Relaxed structures from a DFT study of Pb on Si's site at the stacking fault (4,1) on (0001) in SiC (P63mc); 4H polytype

They can include metastable forms, forms that only their symmetry keeps from distorting, and reference structures, such as a clean host or a free molecule. Many lattices were held, and may come from another functional. Learned potentials proposed many of the starting structures, and made any amorphous part.

A periodic cell with the fault and a point defect at one site (108 C, 1 Pb and 107 Si atoms), relaxed in r2SCAN:
216
Lattice="9.2277 -5.3276 0 0 10.6552 0 0 0 22.6585" pbc="T T T"
Si 4.613 -2.664 0.005
Si 7.689 -2.664 0.004
Si 0 0 0.004
Si 3.076 0 0.004
Si 6.152 0 0.005
Si 1.538 2.663 0.004
Si 4.614 2.664 0.004
Si 7.69 2.663 0.005
Si 0 5.327 0.005
Si 3.076 5.327 0.005
Si 6.152 5.327 0.005
Si 1.538 7.991 0.004
C 4.614 -2.664 1.895
C 7.689 -2.664 1.895
C 0 -0.001 1.895
C 3.076 -0.001 1.895
C 6.152 -0.001 1.895
C 1.538 2.663 1.895
C 4.614 2.663 1.895
C 7.689 2.663 1.895
C 0 5.327 1.895
C 3.075 5.327 1.895
C 6.151 5.327 1.895
C 1.538 7.991 1.895
Si 1.538 -0.888 2.517
Si 4.614 -0.888 2.517
Si 7.69 -0.888 2.516
Si 0 1.775 2.517
Si 3.075 1.775 2.517
Si 6.152 1.775 2.516
Si 1.538 4.439 2.517
Si 4.613 4.44 2.516
Si 7.689 4.439 2.517
Si -0.001 7.103 2.516
Si 3.076 7.103 2.516
Si 6.151 7.102 2.516
C 1.538 -0.888 4.401
C 4.615 -0.889 4.402
C 7.691 -0.888 4.4
C 0 1.775 4.401
C 3.075 1.775 4.401
C 6.151 1.774 4.4
C 9.226 1.776 4.4
C 1.538 4.441 4.402
C 4.612 4.44 4.4
C 7.688 4.438 4.402
C 3.077 7.104 4.4
C 6.152 7.102 4.4
Si 7.69 -4.44 5.03
Si 3.076 -1.776 5.03
Si 6.155 -1.779 5.027
Si 1.538 0.888 5.031
Si 4.613 0.887 5.03
Si 7.69 0.888 5.032
Si 6.148 3.549 5.027
Si 0 3.551 5.03
Si 3.076 3.551 5.03
Si 1.538 6.22 5.027
Si 4.614 6.215 5.032
Si 0 8.879 5.03
C 3.078 -1.775 6.921
C 6.161 -1.782 6.914
C 1.538 0.888 6.923
C 4.613 0.885 6.921
C 7.69 0.888 6.925
C 6.142 3.546 6.914
C 0.002 3.552 6.921
C 3.074 3.552 6.921
C 9.226 3.553 6.921
C 1.538 6.226 6.914
C 4.614 6.215 6.925
C 7.69 6.213 6.921
Si 6.155 -3.555 7.546
Si 1.538 -0.888 7.545
Si 4.627 -0.896 7.53
Si 7.694 -0.89 7.546
Si 0 1.775 7.545
Si 3.076 1.775 7.545
Si 6.149 1.773 7.546
Si 4.61 4.438 7.546
Si 7.677 4.432 7.53
Si 1.538 4.454 7.53
Si 0 7.107 7.546
Si 3.077 7.107 7.546
C 1.538 -0.886 9.437
C 4.642 -0.904 9.402
C 7.698 -0.89 9.434
C 0.002 1.774 9.437
C 3.074 1.774 9.437
C 6.146 1.769 9.434
C 9.226 1.784 9.434
C 4.606 4.437 9.434
C 7.663 4.423 9.402
C 1.538 4.471 9.402
C 3.079 7.111 9.434
C 6.158 7.097 9.434
Si 3.115 -0.023 10.021
Si 1.538 2.708 10.021
Si 9.19 5.305 10.02
Si 4.625 -2.669 10.059
Si 7.694 -2.666 10.064
Si 6.162 -0.007 10.059
Si 4.611 2.661 10.064
Si 7.679 2.658 10.059
Si 0.001 5.339 10.059
Si 3.075 5.339 10.059
Si 6.142 5.32 10.059
Si 1.538 7.995 10.064
C 3.29 -0.124 11.864
C 1.539 2.91 11.864
C 9.014 5.204 11.864
C 7.7 -2.67 11.955
C 6.19 -0.014 11.951
C 9.221 0.039 11.951
C 7.66 2.637 11.952
C 4.604 2.658 11.955
C 6.114 5.314 11.951
C 3.084 5.367 11.951
C 1.539 8.003 11.955
C 4.645 7.965 11.951
Si 6.163 -1.783 12.582
Si 9.211 -1.721 12.575
Pb 1.538 0.887 12.581
Si 4.671 0.875 12.575
Si 7.69 0.887 12.58
Si 6.141 3.545 12.582
Si 9.189 3.509 12.575
Si 3.093 3.607 12.575
Si 1.539 6.228 12.582
Si 4.614 6.215 12.58
Si 7.633 6.202 12.575
Si 3.116 8.837 12.575
C 7.692 -4.441 14.472
C 3.076 -1.774 14.472
C 6.154 -1.777 14.473
C 4.613 0.887 14.472
C 7.69 0.888 14.473
C 0.002 3.551 14.472
C 3.075 3.55 14.472
C 6.152 3.551 14.474
C 1.539 6.217 14.474
C 4.615 6.215 14.473
C 0.001 8.881 14.472
C 1.539 0.888 14.735
Si 6.151 -3.553 15.106
Si 4.615 -0.888 15.108
Si 7.69 -0.887 15.106
Si 6.153 1.775 15.106
Si 1.539 4.44 15.108
Si 4.614 4.441 15.106
Si 7.69 4.439 15.108
Si 0 7.103 15.106
Si 3.078 7.103 15.106
Si 9.207 -3.539 15.161
Si 3.098 1.788 15.161
Si 1.539 9.742 15.161
C 6.15 -3.552 17
C 9.209 -3.541 17.039
C 4.613 -0.887 17.003
C 7.689 -0.887 17
C 3.095 1.786 17.039
C 6.154 1.776 17
C 1.539 4.437 17.003
C 4.615 4.441 17
C 7.692 4.441 17.003
C 0 7.102 17
C 3.077 7.102 17
C 1.539 9.745 17.039
Si 6.152 -1.776 17.63
Si 9.224 -1.769 17.645
Si 1.539 0.888 17.637
Si 4.623 0.888 17.645
Si 7.69 0.888 17.63
Si 9.224 3.544 17.645
Si 3.08 3.559 17.645
Si 6.153 3.552 17.63
Si 1.539 6.215 17.63
Si 4.615 6.215 17.63
Si 7.682 6.215 17.645
Si 3.081 8.872 17.645
C 3.081 -1.778 19.532
C 6.154 -1.777 19.523
C 1.538 0.888 19.529
C 4.618 0.885 19.532
C 7.69 0.888 19.523
C 9.223 3.549 19.532
C 0.001 3.556 19.532
C 3.076 3.556 19.532
C 6.15 3.55 19.524
C 1.538 6.217 19.524
C 4.614 6.215 19.523
C 7.686 6.212 19.532
Si 7.689 -0.887 20.15
Si -0.001 1.776 20.149
Si 3.077 1.776 20.149
Si 6.154 1.775 20.15
Si 4.615 4.441 20.15
Si 6.15 7.103 20.15
Si 1.538 9.766 20.149
Si 4.617 -0.89 20.153
Si 1.538 4.443 20.153
Si 7.687 4.437 20.153
Si -0.001 7.102 20.15
Si 3.077 7.102 20.15
C 6.151 -3.552 22.034
C 1.538 -0.889 22.034
C 4.614 -0.889 22.036
C 7.689 -0.888 22.034
C -0.001 1.776 22.034
C 3.076 1.776 22.034
C 6.153 1.776 22.034
C 1.538 4.44 22.036
C 4.614 4.44 22.034
C 7.689 4.439 22.036
C 0 7.102 22.034
C 3.076 7.102 22.034

A periodic cell with the fault and a point defect at one site (108 C, 1 Pb and 107 Si atoms), relaxed in r2SCAN:
216
Lattice="9.2277 -5.3276 0 0 10.6552 0 0 0 22.6585" pbc="T T T"
Si 4.614 -2.664 0
Si 7.689 -2.664 0
Si -0.001 0 0.001
Si 3.075 0 0
Si 1.537 2.663 0
Si 4.613 2.663 0
Si 7.689 2.664 0
Si -0.001 5.328 0
Si 6.151 5.327 0
Si 1.537 7.991 0
C 4.614 -2.664 1.89
C 7.689 -2.664 1.891
C -0.001 0 1.893
C 3.075 0 1.891
C 6.151 0 1.884
C 1.537 2.664 1.891
C 4.612 2.663 1.89
C 7.689 2.663 1.891
C -0.001 5.328 1.89
C 3.075 5.327 1.884
C 6.151 5.327 1.891
C 1.537 7.991 1.891
Si 6.151 -3.552 2.514
Si 1.537 -0.888 2.514
Si 4.616 -0.888 2.509
Si 7.687 -0.886 2.509
Si -0.001 1.776 2.514
Si 3.075 1.776 2.513
Si 6.15 1.773 2.509
Si 1.539 4.441 2.509
Si 4.61 4.44 2.509
Si 7.689 4.439 2.514
Si -0.001 7.104 2.514
Si 3.076 7.101 2.509
C 6.152 -3.552 4.399
C 1.54 -0.89 4.401
C 4.619 -0.888 4.391
C 7.686 -0.883 4.391
C -0.001 1.779 4.4
C 3.074 1.775 4.399
C 6.148 1.77 4.391
C 1.54 4.444 4.391
C 4.607 4.44 4.391
C 7.686 4.438 4.401
C -0.001 7.104 4.399
C 3.078 7.098 4.391
Si 7.689 -4.44 5.029
Si 3.088 -1.784 5.013
Si 6.155 -1.776 5.028
Si 1.538 0.888 5.029
Si 4.612 0.885 5.027
Si 7.687 0.891 5.028
Si 6.138 3.544 5.013
Si -0.001 3.566 5.013
Si 3.072 3.552 5.028
Si 1.539 6.218 5.028
Si 4.615 6.212 5.028
Si -0.001 8.879 5.029
C 7.691 -4.441 6.926
C 3.104 -1.792 6.89
C 6.16 -1.777 6.922
C 1.535 0.887 6.926
C 4.608 0.881 6.921
C 7.686 0.896 6.922
C 6.123 3.535 6.89
C -0.001 3.584 6.89
C 3.066 3.55 6.921
C 1.541 6.224 6.922
C 4.619 6.208 6.922
C -0.001 8.882 6.926
Si 6.155 -3.554 7.549
Si 1.576 -0.911 7.506
Si 4.624 -0.895 7.545
Si 7.69 -0.876 7.545
Si -0.001 1.82 7.507
Si 3.072 1.774 7.549
Si 6.14 1.77 7.545
Si 4.603 4.432 7.545
Si 7.65 4.417 7.506
Si 1.537 4.452 7.545
Si -0.001 7.107 7.549
Si 3.086 7.098 7.545
C 7.476 4.316 9.35
C 6.161 -3.557 9.44
C 1.751 -1.011 9.35
C 4.651 -0.901 9.437
C 7.682 -0.849 9.437
C 6.121 1.75 9.437
C 3.066 1.77 9.44
C 0 2.021 9.35
C 4.576 4.426 9.437
C 1.545 4.479 9.437
C 0 7.114 9.44
C 3.106 7.077 9.437
Si 4.624 -2.67 10.067
Si 7.672 -2.609 10.06
Pb -0.001 -0.001 10.072
Si 3.132 -0.012 10.06
Si 6.151 0 10.067
Si 7.65 2.621 10.06
Si 1.555 2.718 10.06
Si 4.603 2.657 10.068
Si 0 5.34 10.068
Si 3.075 5.327 10.067
Si 6.095 5.315 10.06
Si 1.577 7.949 10.06
C 4.615 -2.664 11.959
C 7.691 -2.665 11.958
C 3.075 0 11.958
C 6.152 0 11.961
C 1.537 2.663 11.958
C 4.613 2.663 11.959
C 7.691 2.665 11.958
C 0 5.328 11.959
C 3.076 5.328 11.961
C 6.153 5.328 11.958
C 1.537 7.993 11.958
C 0 0 12.227
Si 7.668 -4.427 12.644
Si 3.076 -1.776 12.587
Si 6.151 -1.776 12.588
Si 1.56 0.9 12.643
Si 4.615 0.889 12.588
Si 7.69 0.887 12.588
Si 0 3.552 12.587
Si 3.077 3.552 12.588
Si 6.152 3.552 12.587
Si 1.538 6.214 12.588
Si 4.613 6.216 12.588
Si 0 8.854 12.644
C 7.671 -4.429 14.518
C 3.075 -1.775 14.477
C 6.15 -1.776 14.478
C 1.557 0.899 14.518
C 4.616 0.89 14.478
C 7.691 0.886 14.478
C 0 3.551 14.477
C 3.079 3.552 14.478
C 6.153 3.552 14.477
C 1.537 6.213 14.478
C 4.612 6.217 14.478
C 0 8.857 14.518
Si 6.14 -3.545 15.127
Si 1.541 -0.89 15.121
Si 4.613 -0.886 15.108
Si 7.688 -0.89 15.108
Si 0 1.779 15.121
Si 3.087 1.782 15.127
Si 6.154 1.775 15.108
Si 1.54 4.438 15.108
Si 4.615 4.442 15.108
Si 7.687 4.438 15.121
Si 0 7.09 15.127
Si 3.074 7.103 15.108
C 6.145 -3.548 17.013
C 1.539 -0.889 17.009
C 4.613 -0.887 17
C 7.689 -0.889 17.001
C 0 1.777 17.009
C 3.083 1.78 17.013
C 6.153 1.776 17.001
C 1.539 4.438 17.001
C 4.614 4.441 17.001
C 7.689 4.439 17.009
C 0 7.096 17.013
C 3.074 7.103 17.001
Si 7.688 -4.439 17.634
Si 3.077 -1.776 17.632
Si 6.15 -1.774 17.633
Si 1.54 0.889 17.634
Si 4.617 0.888 17.633
Si 7.689 0.885 17.634
Si 0 3.552 17.632
Si 3.078 3.554 17.633
Si 6.151 3.551 17.632
Si 1.539 6.213 17.633
Si 4.611 6.216 17.634
Si 0 8.877 17.634
C 7.689 -4.44 19.524
C 3.076 -1.777 19.522
C 6.152 -1.775 19.523
C 1.538 0.888 19.524
C 4.615 0.887 19.523
C 7.689 0.887 19.523
C 0 3.552 19.522
C 3.076 3.553 19.523
C 6.151 3.551 19.522
C 1.539 6.215 19.523
C 4.613 6.215 19.523
C 0 8.879 19.524
Si 6.151 -3.552 20.145
Si 1.538 -0.888 20.145
Si 4.614 -0.888 20.146
Si 7.69 -0.888 20.146
Si 0 1.776 20.145
Si 3.076 1.776 20.145
Si 6.152 1.776 20.146
Si 1.538 4.44 20.146
Si 4.614 4.439 20.146
Si 7.689 4.439 20.145
Si 0 7.103 20.145
Si 3.076 7.103 20.146
C 6.151 -3.552 22.029
C 1.537 -0.888 22.03
C 4.613 -0.888 22.029
C 7.69 -0.889 22.029
C -0.001 1.775 22.03
C 3.075 1.776 22.029
C 6.151 1.776 22.029
C 1.537 4.439 22.029
C 4.614 4.439 22.029
C 7.689 4.439 22.03
C -0.001 7.103 22.029
C 3.075 7.104 22.029
Si 6.151 0 22.655
Si 3.075 5.327 22.655

A periodic cell with the fault and a point defect at one site (108 C, 1 Pb and 107 Si atoms), relaxed in r2SCAN:
216
Lattice="9.2277 -5.3276 0 0 10.6552 0 0 0 22.6585" pbc="T T T"
Si 7.687 -2.663 0.01
Si 3.076 -0.003 0.011
Si 6.153 -0.001 0.009
Si 9.225 0.001 0.01
Si 1.537 2.664 0.011
Si 4.616 2.664 0.011
Si 7.693 2.665 0.011
Si 3.076 5.327 0.009
Si 6.155 5.328 0.011
Si 1.538 7.987 0.011
Si 4.614 7.987 0.01
Si 0 10.654 0.009
C 7.689 -2.663 1.901
C 0.001 -0.001 1.899
C 3.076 -0.001 1.901
C 6.152 -0.001 1.899
C 9.227 0 1.901
C 1.538 2.663 1.901
C 4.615 2.663 1.901
C 7.692 2.664 1.901
C 3.076 5.327 1.899
C 6.154 5.328 1.901
C 1.539 7.989 1.901
C 4.614 7.989 1.901
Si 6.152 -3.552 2.523
Si 4.615 -0.889 2.521
Si 7.689 -0.888 2.523
Si 0 1.775 2.521
Si 3.077 1.775 2.522
Si 6.153 1.775 2.521
Si 1.538 4.439 2.521
Si 4.615 4.439 2.521
Si 7.691 4.44 2.523
Si 0.001 7.103 2.523
Si 3.077 7.102 2.523
Si 1.538 9.766 2.521
C 6.153 -3.553 4.407
C 1.538 -0.889 4.406
C 4.615 -0.889 4.406
C 7.691 -0.889 4.407
C 0.001 1.775 4.405
C 3.077 1.775 4.406
C 6.153 1.775 4.405
C 1.539 4.439 4.405
C 4.615 4.439 4.405
C 7.691 4.439 4.407
C 0.001 7.103 4.407
C 3.077 7.103 4.407
Si 7.691 -4.44 5.036
Si 3.077 -1.776 5.033
Si 6.153 -1.777 5.036
Si 1.539 0.887 5.035
Si 4.615 0.887 5.035
Si 7.691 0.887 5.036
Si 0.002 3.551 5.033
Si 3.077 3.551 5.035
Si 6.152 3.551 5.033
Si 1.539 6.215 5.036
Si 4.615 6.215 5.036
Si 0.001 8.878 5.036
C 7.69 -4.441 6.927
C 3.077 -1.774 6.922
C 6.154 -1.777 6.927
C 1.539 0.887 6.925
C 4.615 0.887 6.925
C 7.691 0.887 6.926
C 0.003 3.55 6.922
C 6.151 3.55 6.922
C 3.077 3.551 6.925
C 1.539 6.216 6.927
C 4.615 6.215 6.926
C 0 8.878 6.927
Si 1.539 -0.888 7.547
Si 4.615 -0.888 7.547
Si 7.695 -0.891 7.545
Si 0.002 1.775 7.547
Si 3.077 1.775 7.548
Si 6.153 1.775 7.547
Si 1.539 4.439 7.547
Si 4.615 4.439 7.547
Si 7.687 4.437 7.545
Si 3.077 7.108 7.545
Si 6.153 -3.552 7.551
Si 0.001 7.103 7.551
C 6.153 -3.552 9.438
C 1.538 -0.887 9.432
C 4.616 -0.887 9.432
C 7.7 -0.894 9.426
C 0.002 1.773 9.432
C 3.077 1.775 9.435
C 6.152 1.773 9.432
C 1.541 4.439 9.432
C 4.613 4.439 9.432
C 7.681 4.434 9.426
C 0.001 7.103 9.438
C 3.077 7.114 9.426
Si 6.165 -0.008 10.044
Si 3.077 5.341 10.044
Si 9.216 5.32 10.044
Si 4.616 -2.66 10.06
Si 7.694 -2.667 10.06
Si 3.077 0 10.059
Si 1.539 2.663 10.059
Si 4.615 2.663 10.059
Si 7.687 2.66 10.06
Si 0.005 5.325 10.06
Si 6.149 5.325 10.06
Si 1.539 7.995 10.06
C 4.617 -2.655 11.949
C 7.697 -2.671 11.949
C 6.18 -0.016 11.916
C 7.684 2.657 11.949
C 0.01 5.324 11.949
C 6.144 5.324 11.949
C 9.201 5.311 11.916
C 3.077 5.358 11.916
C 1.537 8 11.949
C 3.077 0.002 11.951
C 1.541 2.662 11.951
C 4.612 2.662 11.951
Si 1.501 0.865 12.534
Si 4.653 0.865 12.535
Si 3.077 3.595 12.535
Si 3.077 -1.771 12.579
Si 6.164 -1.782 12.572
Si 7.701 0.88 12.572
Si 0.005 3.549 12.579
Si 6.148 3.549 12.579
Si 9.217 3.546 12.572
Si 1.54 6.227 12.572
Si 4.614 6.227 12.572
Si 7.68 6.208 12.572
C 1.324 0.764 14.377
C 4.828 0.764 14.377
C 3.076 3.797 14.377
C 3.076 -1.762 14.471
C 6.184 -1.803 14.464
C 7.729 0.873 14.464
C 0.013 3.544 14.471
C 6.14 3.544 14.471
C 9.196 3.525 14.464
C 7.651 6.2 14.464
C 1.532 6.256 14.464
C 4.621 6.256 14.464
Si 6.152 -3.553 15.098
Si 9.172 -3.57 15.093
Si 4.657 -0.928 15.093
Si 7.703 -0.896 15.1
Pb 3.076 1.775 15.101
Si 6.208 1.758 15.093
Si 7.677 4.431 15.1
Si 1.526 4.496 15.093
Si 4.627 4.496 15.093
Si 0.001 7.103 15.098
Si 3.076 7.118 15.1
Si 1.495 9.727 15.093
C 6.152 -3.552 16.995
C 1.535 -0.885 16.995
C 4.617 -0.885 16.995
C 7.693 -0.89 16.996
C 0.002 1.771 16.995
C 6.15 1.771 16.995
C 1.543 4.44 16.995
C 4.609 4.44 16.995
C 7.687 4.438 16.996
C 0 7.103 16.995
C 3.076 7.106 16.996
C 3.076 1.775 17.255
Si 3.076 -1.773 17.626
Si 6.155 -1.778 17.629
Si 7.693 0.886 17.629
Si 0.003 3.549 17.626
Si 6.149 3.549 17.626
Si 9.225 3.55 17.629
Si 1.538 6.218 17.629
Si 4.614 6.218 17.629
Si 7.687 6.214 17.628
Si 1.516 0.875 17.687
Si 4.637 0.874 17.686
Si 3.076 3.577 17.686
C 3.076 -1.773 19.524
C 6.154 -1.778 19.523
C 7.692 0.886 19.523
C 0.004 3.549 19.523
C 6.149 3.549 19.524
C 9.226 3.549 19.523
C 1.538 6.218 19.523
C 4.614 6.218 19.523
C 7.687 6.214 19.523
C 1.52 0.877 19.564
C 4.632 0.877 19.564
C 3.076 3.572 19.564
Si 6.152 -3.552 20.148
Si 7.692 -0.89 20.147
Si 7.688 4.438 20.147
Si 0 7.103 20.148
Si 3.076 7.105 20.147
Si 9.219 -3.553 20.162
Si 4.618 -0.896 20.162
Si 3.076 1.775 20.157
Si 6.161 1.775 20.162
Si 1.534 4.447 20.162
Si 4.618 4.447 20.162
Si 1.534 9.759 20.162
C 6.152 -3.552 22.035
C 9.224 -3.55 22.043
C 4.614 -0.894 22.043
C 7.69 -0.888 22.034
C 3.076 1.775 22.042
C 6.157 1.778 22.044
C 1.534 4.441 22.043
C 4.619 4.442 22.044
C 7.691 4.439 22.034
C 0 7.103 22.035
C 3.076 7.102 22.034
C 1.538 9.761 22.043

A periodic cell with the fault and a point defect at one site (108 C, 1 Pb and 107 Si atoms), relaxed in r2SCAN:
216
Lattice="9.2277 -5.3276 0 0 10.6552 0 0 0 22.6585" pbc="T T T"
C 7.686 -2.661 1.879
C 0 0 1.883
C 3.076 0 1.889
C 6.152 0 1.883
C 9.223 0.002 1.879
C 1.538 2.664 1.889
C 4.614 2.663 1.889
C 7.694 2.667 1.879
C 3.076 5.327 1.883
C 6.157 5.329 1.879
C 1.539 7.986 1.879
C 4.613 7.986 1.879
Si 6.152 -3.552 2.504
Si 9.22 -3.549 2.499
Si 4.615 -0.896 2.499
Si 7.688 -0.887 2.508
Si 3.076 1.776 2.521
Si 6.159 1.779 2.499
Si 1.531 4.444 2.499
Si 4.62 4.444 2.499
Si 7.692 4.44 2.508
Si 0 7.103 2.504
Si 3.076 7.101 2.508
Si 1.537 9.759 2.499
C 6.152 -3.552 4.389
C 9.212 -3.547 4.377
C 4.618 -0.904 4.377
C 7.69 -0.888 4.397
C 3.076 1.776 4.426
C 6.168 1.781 4.377
C 7.69 4.44 4.397
C 1.526 4.451 4.377
C 4.626 4.451 4.377
C 0 7.104 4.389
C 3.076 7.103 4.397
C 1.534 9.751 4.377
Si 3.076 -1.775 5.022
Si 6.157 -1.783 5.027
Si 1.499 0.866 4.991
Si 4.653 0.866 4.991
Si 7.699 0.887 5.027
Si 9.223 3.545 5.027
Si 0.001 3.551 5.022
Si 3.076 3.597 4.991
Si 6.151 3.551 5.022
Si 1.534 6.224 5.027
Si 4.618 6.224 5.027
Si 7.681 6.215 5.027
C 1.327 0.766 6.84
C 4.825 0.767 6.84
C 3.076 3.795 6.84
C 3.076 -1.765 6.921
C 6.179 -1.803 6.924
C 7.728 0.878 6.924
C 0.01 3.547 6.921
C 6.142 3.547 6.921
C 9.2 3.524 6.924
C 7.652 6.206 6.924
C 1.528 6.254 6.924
C 4.624 6.253 6.924
Si 9.173 -3.562 7.545
Si 4.651 -0.93 7.545
Si 7.699 -0.893 7.549
Si 6.207 1.765 7.545
Si 7.681 4.435 7.549
Si 1.52 4.493 7.545
Si 4.632 4.493 7.545
Si 3.076 7.114 7.549
Si 1.501 9.725 7.545
Si 6.152 -3.551 7.555
Pb 3.076 1.776 7.58
Si 0 7.104 7.555
C 6.152 -3.551 9.447
C 1.539 -0.887 9.443
C 4.613 -0.886 9.443
C 7.691 -0.888 9.441
C 0.002 1.777 9.443
C 6.15 1.777 9.443
C 1.538 4.439 9.443
C 4.614 4.439 9.443
C 7.689 4.44 9.441
C 0 7.104 9.447
C 3.076 7.105 9.441
C 3.076 1.776 9.728
Si 7.689 -2.662 10.074
Si 0 0 10.071
Si 3.076 -0.028 10.134
Si 6.152 0 10.071
Si 9.226 0.001 10.074
Si 1.514 2.678 10.134
Si 4.638 2.678 10.134
Si 7.691 2.666 10.074
Si 3.076 5.329 10.071
Si 6.154 5.329 10.074
Si 1.539 7.99 10.074
Si 4.613 7.99 10.074
C 7.688 -2.661 11.964
C 0.001 0.001 11.961
C 3.076 -0.023 12.007
C 6.151 0.001 11.961
C 9.225 0.001 11.964
C 1.518 2.676 12.007
C 4.634 2.676 12.007
C 7.692 2.667 11.964
C 3.076 5.327 11.961
C 6.155 5.328 11.964
C 1.539 7.989 11.964
C 4.613 7.989 11.964
Si 7.691 -4.437 12.588
Si 6.149 -1.775 12.588
Si 9.215 -1.768 12.61
Si 1.535 0.887 12.604
Si 4.617 0.887 12.604
Si 7.689 0.891 12.588
Si 3.076 3.556 12.604
Si 6.164 3.559 12.61
Si 1.537 6.214 12.588
Si 4.615 6.214 12.588
Si 0.003 8.88 12.588
Si 3.076 8.865 12.61
C 7.691 -4.438 14.476
C 6.15 -1.775 14.476
C 9.22 -1.771 14.49
C 1.536 0.887 14.486
C 4.616 0.887 14.486
C 7.689 0.889 14.476
C 3.076 3.554 14.486
C 6.16 3.556 14.49
C 1.538 6.214 14.476
C 4.614 6.214 14.476
C 0.002 8.88 14.476
C 3.076 8.871 14.49
Si 6.152 -3.552 15.105
Si 9.226 -3.55 15.111
Si 4.613 -0.89 15.111
Si 7.685 -0.885 15.112
Si 3.076 1.776 15.111
Si 6.154 1.778 15.111
Si 1.536 4.441 15.111
Si 4.616 4.441 15.111
Si 7.695 4.443 15.112
Si 0 7.104 15.105
Si 3.076 7.098 15.112
Si 1.539 9.765 15.111
C 6.152 -3.552 16.996
C 1.538 -0.889 17
C 4.614 -0.889 17
C 7.687 -0.887 17
C 0 1.776 17
C 3.076 1.776 17
C 6.152 1.776 17
C 1.537 4.44 17
C 4.614 4.44 17
C 7.692 4.441 17
C 0 7.103 16.996
C 3.076 7.1 17
Si 7.69 -4.439 17.627
Si 6.151 -1.776 17.627
Si 9.227 -1.775 17.627
Si 1.538 0.888 17.627
Si 4.614 0.888 17.627
Si 7.69 0.889 17.627
Si 3.076 3.552 17.627
Si 6.153 3.552 17.627
Si 1.537 6.215 17.627
Si 4.615 6.215 17.627
Si 0.001 8.879 17.627
Si 3.076 8.878 17.627
C 7.69 -4.44 19.516
C 3.076 -1.777 19.516
C 6.151 -1.777 19.516
C 1.538 0.887 19.517
C 4.614 0.887 19.517
C 7.689 0.888 19.516
C 0 3.551 19.516
C 3.076 3.551 19.517
C 6.152 3.551 19.516
C 1.537 6.215 19.516
C 4.614 6.215 19.516
C 0.001 8.879 19.516
Si 6.152 -3.552 20.138
Si 1.538 -0.889 20.139
Si 4.613 -0.889 20.139
Si 7.689 -0.888 20.137
Si 0 1.776 20.139
Si 3.076 1.775 20.14
Si 6.152 1.776 20.139
Si 1.538 4.439 20.139
Si 4.614 4.439 20.139
Si 7.69 4.439 20.137
Si 0 7.103 20.138
Si 3.076 7.102 20.137
C 6.152 -3.552 22.02
C 1.538 -0.889 22.024
C 4.613 -0.889 22.024
C 7.689 -0.888 22.02
C 0 1.776 22.024
C 3.076 1.775 22.024
C 6.152 1.776 22.024
C 1.537 4.439 22.024
C 4.614 4.439 22.024
C 7.691 4.44 22.02
C 0 7.103 22.02
C 3.076 7.102 22.02
Si 7.688 -2.663 22.649
Si 9.225 0 22.649
Si 7.691 2.665 22.649
Si 6.154 5.328 22.649
Si 1.538 7.989 22.649
Si 4.613 7.989 22.649
Si 3.076 0 22.654
Si 6.152 -0.001 22.651
Si 1.539 2.663 22.655
Si 4.613 2.663 22.655
Si 3.076 5.328 22.651
Si -0.001 10.654 22.651
